Relaxed structures: I-42d SiO2(001) on P42/mnm SnO2(100)

2 cells of SiO2(001) on 3 of SnO2(100), with [010] along [010]; the film is strained by −1.6% and −2.7% in the plane and +1.2% along its normal. The learned potential PET-MAD placed the film on the substrate, for up to three pairs of terminations. DFT then relaxed up to 6 Å on each side of the interface, with the rest of the substrate held and the rest of the film rigid, and the same atoms of each slab alone.

The strained slab of I-42d SiO2(001) alone (40 O and 20 Si atoms), relaxed in r2SCAN+rVV10:
60
Lattice="0 4.7519 0 -9.6145 0 0 0 0 32" pbc="T T F"
O -6.685 2.841 7.105
O -8.589 1.01 7.963
O -4.475 1.351 8.095
Si -7.89 2.433 8.179
Si -5.542 2.548 8.287
O -9.098 3.412 8.606
O -4.623 3.718 8.797
Si -8.793 0.095 9.29
Si -4.142 0.37 9.352
O -6.751 2.24 9.361
O -2.63 0.17 9.839
O -7.449 4.622 10.137
O -0.243 0.755 10.297
O -4.977 0.877 10.635
Si -1.611 0.391 11.077
Si -6.403 0.395 11.232
O -2.22 1.52 12.049
O -1.27 3.878 12.018
O -7.124 1.508 12.139
O -5.966 3.9 12.149
Si -6.561 2.716 13.032
Si -1.753 2.716 13.032
O -7.764 3.279 13.948
O -2.957 3.279 13.948
O -5.359 2.155 13.952
O -0.552 2.155 13.952
Si -8.963 2.716 14.869
Si -4.156 2.716 14.869
O -8.393 1.525 15.795
O -3.586 1.525 15.795
O -9.532 3.902 15.8
O -4.724 3.902 15.8
Si -8.964 0.34 16.727
Si -4.157 0.34 16.727
O -5.361 0.903 17.642
O -0.553 0.903 17.642
O -7.763 4.531 17.647
O -2.956 4.531 17.647
Si -6.559 0.34 18.564
Si -1.752 0.34 18.564
O -7.111 1.541 19.49
O -2.303 1.541 19.49
O -5.998 3.923 19.517
O -1.191 3.923 19.517
Si -6.435 2.669 20.423
Si -1.628 2.669 20.423
O -5.113 2.099 21.14
O -0.306 2.099 21.14
O -7.506 3.095 21.556
O -2.699 3.095 21.556
Si -8.807 2.459 22.256
Si -4 2.459 22.256
O -8.47 1.075 23.024
O -3.663 1.075 23.024
O -9.418 3.472 23.347
O -4.611 3.472 23.347
Si -9.516 0.21 23.903
Si -4.709 0.21 23.903
O -5.731 0.721 24.889
O -0.924 0.721 24.889
